Relaxed surfaces of CsSrI3 (Cmcm)

Miller indices refer to the conventional cell with roughly a = 4.8 Å, b = 16.0 Å, c = 12.4 Å. A slab's termination, or an adsorbate's site, needn't be the most stable one. Unless it was free, the lattice is the bulk crystal's, which may come from another functional.

A (130) slab (6 Cs, 18 I and 6 Sr atoms), relaxed in r2SCAN:
30
Lattice="10.8431 0 0 0 12.445 0 0 0 25.3124" pbc="T T F"
I 6.855 3.111 8.128
Cs 2.929 3.111 8.31
I 10.742 0.604 8.778
I 10.742 5.618 8.778
Sr 7.619 0.134 9.283
Sr 7.619 6.089 9.283
I 4.392 6.709 9.382
I 4.392 11.958 9.382
I 8.26 9.334 9.471
Cs 1.366 9.334 9.576
Cs 10.615 3.111 11.862
I 3.584 3.111 12.097
I 7.553 0.683 12.46
I 7.553 5.539 12.46
Sr 4.321 0 12.656
Sr 4.321 6.222 12.656
I 1.089 6.906 12.853
I 1.089 11.762 12.853
I 5.058 9.334 13.215
Cs 8.871 9.334 13.45
Cs 7.277 3.111 15.736
I 0.383 3.111 15.841
I 4.25 0.487 15.93
I 4.25 5.736 15.93
Sr 1.024 6.356 16.029
Sr 1.024 12.311 16.029
I 8.744 6.827 16.534
I 8.744 11.841 16.534
Cs 5.713 9.334 17.002
I 1.788 9.334 17.185

A (001) slab (2 Cs, 6 I and 2 Sr atoms), relaxed in r2SCAN with the first 5 atoms held:
10
Lattice="4.8551 0 0 2.4275 8.0334 0 0 0 26.3047" pbc="T T F"
I 4.855 5.854 10.71
Sr 0 0 11.301
I 2.428 2.18 11.892
Cs 4.855 4.062 14.412
I 2.428 7.069 14.412
I 4.855 0.909 8.192
Cs 2.428 3.772 8.456
I 2.428 2.242 16.987
Sr 4.855 0.033 17.449
I 4.855 6.108 18.301

A (010) slab (4 Cs, 12 I and 4 Sr atoms), relaxed in r2SCAN:
20
Lattice="4.8551 0 0 0 12.445 0 0 0 32.3571" pbc="T T F"
Cs 0 9.334 8.822
I 0 0.464 9.9
I 0 5.759 9.9
I 2.428 9.334 11.558
Sr 2.428 0.133 12.132
Sr 2.428 6.09 12.132
I 2.428 3.111 13.323
I 0 6.724 14.309
I 0 11.944 14.309
Cs 2.428 9.334 16.032
Cs 0 3.111 16.325
I 2.428 0.501 18.049
I 2.428 5.721 18.049
I 0 9.334 19.034
Sr 0 6.355 20.225
Sr 0 12.312 20.225
I 0 3.111 20.799
I 2.428 6.686 22.458
I 2.428 11.981 22.458
Cs 2.428 3.111 23.535

A (131) slab (6 Cs, 18 I and 6 Sr atoms), relaxed in r2SCAN with the first 10 atoms held:
30
Lattice="10.8431 0 0 3.2609 12.9544 0 0 0 25.7462" pbc="T T F"
I 8.297 7.788 11.646
I 10.828 11.617 11.73
Cs 10.591 1.233 11.916
Cs 12.155 7.727 11.858
Sr 7.582 10.957 11.887
I 4.337 10.296 12.045
I 3.607 1.171 12.129
I 7.567 3.505 13.13
Sr 4.321 3.98 13.615
I 11.919 4.455 14.101
I 11.585 8.998 8.048
I 6.853 2.348 8.327
Cs 4.438 9.283 8.337
I 13.998 12.872 8.266
Cs 2.962 2.329 8.527
I 7.614 11.473 8.605
Sr 10.886 12.062 8.552
I 10.826 4.479 9.801
Sr 7.704 4.866 10.25
I 4.459 5.532 10.583
Sr 4.22 9.827 15.201
I 7.431 10.538 15.188
I 4.945 6.712 15.294
Cs 8.829 6.711 15.481
I 11.924 9.247 15.472
Cs 10.429 12.942 15.517
I 0.175 0.016 15.756
I 4.41 2.506 16.571
Sr 1.238 2.82 16.817
I 9.567 3.997 18.155
